Relaxed structures from a DFT study of gaseous GeBr; name: bromogermylidyne radical

They can include metastable forms and fragments. An ion may have rearranged or come apart. Learned potentials proposed many of the starting structures.

The neutral form of GeBr (1 Br and 1 Ge atoms, doublet), relaxed in ωB97X-D3(BJ):
2
pbc="F F F"
Ge -0.901 0.098 0.718
Br 0.901 -0.098 -0.718

The cation of GeBr (1 Br and 1 Ge atoms, charge +1, singlet), relaxed in ωB97X-D3(BJ):
2
pbc="F F F"
Ge -0.846 0.094 0.689
Br 0.846 -0.094 -0.689

The anion of GeBr (1 Br and 1 Ge atoms, charge -1, triplet), relaxed in ωB97X-D3(BJ):
2
pbc="F F F"
Ge -1 0.109 0.738
Br 1 -0.109 -0.738
